Relaxed surfaces of Y2WC2 (C2/c)

Miller indices refer to the conventional cell with roughly a = 5.9 Å, b = 10.6 Å, c = 5.7 Å, beta = 106.5°. A slab's termination, or an adsorbate's site, needn't be the most stable one. Unless it was free, the lattice is the bulk crystal's, which may come from another functional.

A (131) slab (20 C, 10 W and 20 Y atoms), relaxed in r2SCAN:
50
Lattice="7.7038 0 0 -2.6656 8.7707 0 0 0 25.7276" pbc="T T F"
Y 0.153 8.358 7.667
C 2.069 2.1 7.845
Y 3.19 6.635 7.818
Y -0.198 1.088 7.865
Y 4.521 2.746 7.992
C -0.784 3.504 7.96
W 1.164 3.887 8.05
C 0.803 5.992 8.016
C -2.092 7.461 8.096
W -1.171 5.571 8.39
W 5.291 7.597 10.095
Y 2.175 1.67 10.276
C 3.308 7.142 10.277
C -0.202 0.881 10.389
Y -0.72 3.293 10.449
Y 3.915 4.75 10.446
C -1.435 5.659 10.362
C 4.574 2.384 10.486
Y 0.989 6.319 10.49
W 5.53 0.458 10.661
W 4.349 2.475 12.506
C 5.32 0.538 12.68
C 2.375 2.055 12.771
Y -1.451 5.508 12.801
Y 3.329 6.955 12.816
Y 0.049 1.09 12.926
Y 0.307 8.414 12.912
C 3.927 4.543 12.957
C 0.982 6.06 13.048
W 1.953 4.122 13.221
W 0.772 6.14 15.067
Y 5.312 0.279 15.238
C 1.728 4.214 15.242
Y 2.387 1.848 15.282
Y -0.682 3.305 15.278
C -1.201 5.717 15.338
C 0.032 0.939 15.366
Y 4.126 4.928 15.452
C 0.328 8.227 15.451
W -1.655 7.771 15.633
W -0.231 1.027 17.338
C -1.976 7.908 17.631
C 5.498 0.606 17.712
W 5.138 2.711 17.678
Y 1.78 3.851 17.735
C -0.619 3.094 17.767
C 4.233 4.498 17.883
Y -1.205 5.51 17.863
Y 0.446 8.734 17.909
Y 3.483 7.011 18.061

A (10-1) slab (20 C, 10 W and 20 Y atoms), relaxed in r2SCAN:
50
Lattice="6.8585 0 0 0 10.5591 0 0 0 24.7962" pbc="T T F"
C 1.008 0.746 7.65
C 4.438 4.534 7.65
Y 5.948 2.523 7.714
Y 2.519 2.757 7.714
Y 2.535 6.202 7.736
Y 5.964 9.637 7.736
C 4.123 0.81 7.942
C 0.694 4.469 7.942
W 5.994 5.673 8.041
W 2.565 10.166 8.041
C 6.094 6.027 9.988
C 2.665 9.812 9.988
W 4.344 0.488 10.134
Y 0.765 0.955 10.111
Y 4.195 4.324 10.111
W 0.915 4.791 10.134
C 2.456 6.095 10.213
Y 4.243 7.786 10.16
Y 0.814 8.053 10.16
C 5.885 9.744 10.213
C 4.385 0.821 12.243
C 0.955 4.458 12.243
Y 2.537 2.512 12.398
Y 5.967 2.768 12.398
W 2.537 5.753 12.398
Y 5.967 6.137 12.398
Y 2.537 9.702 12.398
W 5.967 10.085 12.398
C 0.69 0.821 12.554
C 4.12 4.458 12.554
C 2.619 6.095 14.584
Y 0.832 7.786 14.636
Y 4.261 8.053 14.636
C 6.048 9.744 14.584
W 0.731 0.488 14.662
Y 4.31 0.955 14.685
Y 0.88 4.324 14.685
W 4.16 4.791 14.662
C 5.84 6.027 14.808
C 2.41 9.812 14.808
W 5.939 5.673 16.755
W 2.51 10.166 16.755
C 0.952 0.81 16.854
C 4.381 4.469 16.854
C 4.067 0.746 17.146
Y 5.985 2.523 17.082
Y 2.556 2.757 17.082
C 0.637 4.534 17.146
Y 2.54 6.202 17.06
Y 5.969 9.637 17.06

A (010) slab (12 C, 6 W and 12 Y atoms), relaxed in r2SCAN with the first 10 atoms held:
30
Lattice="5.6967 0 0 -1.6234 5.5179 0 0 0 29.5308" pbc="T T F"
Y 3.461 2.759 12.93
C 5.347 1.178 13.013
C 1.575 4.34 13.013
W 1.424 0 13.382
W 4.273 0 14.278
C 2.499 1.178 14.648
C -1.274 4.34 14.648
Y 0.612 2.759 14.731
Y 3.461 2.759 16.339
Y 1.424 0 16.601
Y 4.273 0 7.58
C 2.315 1.63 7.788
C -1.09 3.888 7.788
W 0.612 2.759 8.218
W 3.461 2.759 8.959
Y 1.424 0 9.349
C 5.212 1.529 9.354
C 1.71 3.989 9.354
Y 4.273 0 11.05
Y 0.612 2.759 11.318
Y 4.273 0 18.211
C 2.388 1.591 18.279
C 4.534 3.927 18.279
W 0.612 2.759 18.658
W 3.461 2.759 19.563
Y 1.424 0 19.969
C 5.226 1.585 19.988
C 1.696 3.933 19.988
Y 4.273 0 21.555
Y 0.612 2.759 21.775

A (11-1) slab (12 C, 6 W and 12 Y atoms), relaxed in r2SCAN:
30
Lattice="6.012 0 0 -1.9822 6.5658 0 0 0 26.5277" pbc="T T F"
Y 0.107 6.422 7.629
W 1.37 3.165 8.116
C 2.022 5.015 8.191
C 2.863 1.968 8.495
Y 4.954 0.71 8.979
Y 4.195 4.029 9.037
C 0.279 2.74 9.707
C -0.906 6.181 9.846
W 1.787 1.435 10.37
Y 1.175 4.988 10.532
Y 5.165 2.537 11.855
W -1.449 5.925 12.017
C 1.237 1.247 12.406
C 0.055 4.73 12.707
Y 2.134 3.422 13.233
Y 3.359 0.243 13.295
C 3.455 5.501 13.82
C 4.256 2.418 14.121
W -1.053 4.306 14.511
Y 0.327 1.128 14.673
Y 2.336 5.243 15.996
W 3.706 2.23 16.158
C 4.417 4.05 16.681
C 5.214 0.926 16.821
Y 0.538 2.955 17.549
Y -0.684 6.202 17.491
C 2.63 1.697 18.033
C 1.488 5.216 18.337
W 4.123 0.5 18.411
Y 3.403 3.808 18.899

A (010) slab (36 C, 18 W and 36 Y atoms), relaxed in r2SCAN with the first 36 atoms held:
90
Lattice="9.1668 0 0 4.4804 10.2872 0 0 0 31.4014" pbc="T T F"
Y 7.995 2.572 12.93
Y 3.377 6.001 12.93
Y 7.927 9.43 12.93
Y 3.412 2.572 13.192
Y 7.961 6.001 13.192
Y 12.51 9.43 13.192
Y 1.137 0.857 14.8
Y 5.686 4.286 14.8
Y 10.235 7.715 14.8
C 3.595 0.73 14.883
C 7.846 0.985 14.883
C 8.144 4.159 14.883
C 3.228 4.414 14.883
C 3.526 7.588 14.883
C 7.777 7.843 14.883
W 5.721 0.857 15.253
W 10.27 4.286 15.253
W 5.652 7.715 15.253
W 7.995 2.572 16.149
W 3.377 6.001 16.149
W 7.927 9.43 16.149
C 5.87 2.444 16.518
C 10.121 2.699 16.518
C 10.419 5.873 16.518
C 5.503 6.128 16.518
C 5.801 9.303 16.518
C 10.052 9.557 16.518
Y 3.412 2.572 16.601
Y 7.961 6.001 16.601
Y 12.51 9.43 16.601
Y 1.137 0.857 18.209
Y 5.686 4.286 18.209
Y 10.235 7.715 18.209
Y 5.721 0.857 18.472
Y 10.27 4.286 18.472
Y 5.652 7.715 18.472
Y 5.589 4.192 7.784
Y 10.333 7.81 7.784
Y 10.241 4.264 7.987
Y 5.681 7.738 7.987
Y 7.973 2.51 9.503
C 5.841 5.876 9.511
Y 3.377 6.001 9.54
C 10.08 6.126 9.511
Y 7.949 9.492 9.503
C 1.289 2.517 9.595
C 5.474 2.787 9.641
C 10.448 9.214 9.641
C 5.466 9.485 9.595
W 7.961 6.001 9.935
W 3.375 2.696 10.044
W 12.547 9.306 10.044
W 1.137 0.857 10.765
W 5.716 4.363 10.904
W 10.206 7.639 10.904
C 8.184 0.717 11.181
Y 5.721 0.857 11.16
C 3.257 0.998 11.181
C 7.801 4.383 11.225
C 8.121 7.618 11.225
C 3.543 4.183 11.321
Y 10.231 4.358 11.337
Y 5.691 7.644 11.337
C 12.379 7.818 11.321
Y 3.377 6.001 20.025
C 1.274 2.459 20.118
C 5.827 5.926 20.121
C 10.094 6.076 20.121
C 5.481 9.542 20.118
Y 7.961 2.636 20.232
Y 7.961 9.366 20.232
C 5.537 2.675 20.27
C 10.385 9.326 20.27
W 7.961 6.001 20.494
W 3.423 2.623 20.589
W 12.499 9.378 20.589
W 1.137 0.857 21.267
W 5.634 4.407 21.396
W 10.288 7.595 21.396
C 8.246 0.728 21.696
C 3.196 0.987 21.696
C 3.574 4.248 21.835
C 7.738 4.516 21.829
C 8.183 7.485 21.829
C 12.347 7.754 21.835
Y 10.271 4.191 21.909
Y 5.65 7.81 21.909
Y 5.721 0.857 21.955
Y 3.377 6.001 23.399
Y 7.961 6.001 23.611

A (010) slab (24 C, 12 W and 24 Y atoms), relaxed in r2SCAN:
60
Lattice="6.8585 0 0 0.0918 9.1664 0 0 0 31.4014" pbc="T T F"
Y 2.629 5.737 7.793
Y 2.583 1.145 8.025
Y 0.826 3.446 9.492
Y 4.434 8.019 9.5
C 0.81 0.973 9.592
C 4.357 1.323 9.592
C 4.116 5.486 9.577
C 1.141 5.983 9.577
W 4.205 3.386 10.032
W 1.053 8.078 10.042
W 6.013 1.15 10.779
W 2.629 5.732 10.92
Y 6.057 5.733 11.091
C 5.872 3.278 11.179
C 6.246 8.189 11.19
C 2.66 3.601 11.284
C 2.597 7.863 11.295
Y 2.585 1.148 11.406
Y 0.848 3.494 12.912
Y 4.41 7.967 12.926
Y 4.32 3.5 13.18
Y 0.94 7.964 13.195
Y 6.006 1.144 14.775
Y 2.636 5.732 14.834
C 2.467 3.271 14.857
C 6.16 3.613 14.877
C 5.963 7.853 14.905
C 2.785 8.18 14.887
W 2.584 1.137 15.242
W 6.058 5.738 15.276
W 0.893 3.429 16.126
W 4.367 8.03 16.159
C 4.166 0.986 16.514
C 0.988 1.314 16.497
C 0.79 5.553 16.524
C 4.483 5.896 16.545
Y 4.314 3.434 16.568
Y 0.944 8.023 16.626
Y 6.01 1.202 18.206
Y 2.63 5.667 18.222
Y 2.54 1.199 18.475
Y 6.103 5.673 18.49
Y 4.365 8.018 19.995
C 4.353 1.304 20.106
C 4.29 5.565 20.117
C 0.704 0.978 20.212
C 1.078 5.889 20.222
Y 0.893 3.434 20.31
W 4.321 3.434 20.482
W 0.937 8.016 20.622
W 5.897 1.088 21.36
W 2.746 5.78 21.369
C 5.809 3.183 21.824
C 2.835 3.68 21.824
C 2.593 7.843 21.81
C 6.14 8.193 21.809
Y 2.516 1.148 21.902
Y 6.124 5.72 21.91
Y 4.368 8.021 23.377
Y 4.322 3.429 23.608
